Relaxed structures: Ni5Sb2 with Zn on 10 of 20 Ni sites

The cell and atoms relaxed within their starting symmetry. The learned potential PET-MAD chose the sites of any additives.

The crystal (Ni10Sb8Zn10), relaxed in r2SCAN:
{"group": "P-1", "cell": {"a": 6.761, "b": 7.093, "c": 9.985, "alpha": 83.79, "beta": 84.7, "gamma": 71.94}, "sites": [["Ni", "2i", 0.0818, 0.8612, 0.5957], ["Ni", "2i", 0.1289, 0.9326, 0.1818], ["Ni", "2i", 0.1615, 0.3509, 0.3412], ["Ni", "2i", 0.3752, 0.5988, 0.3229], ["Ni", "2i", 0.4302, 0.6356, 0.9056], ["Sb", "2i", 0.1814, 0.5754, 0.1132], ["Sb", "2i", 0.2279, 0.0112, 0.9169], ["Sb", "2i", 0.2578, 0.4787, 0.57], ["Sb", "2i", 0.3088, 0.9566, 0.4014], ["Zn", "2i", 0.0205, 0.2313, 0.6191], ["Zn", "2i", 0.084, 0.6922, 0.8209], ["Zn", "2i", 0.3363, 0.158, 0.1396], ["Zn", "2i", 0.4443, 0.7648, 0.6672], ["Zn", "2i", 0.4594, 0.2748, 0.8756]]}
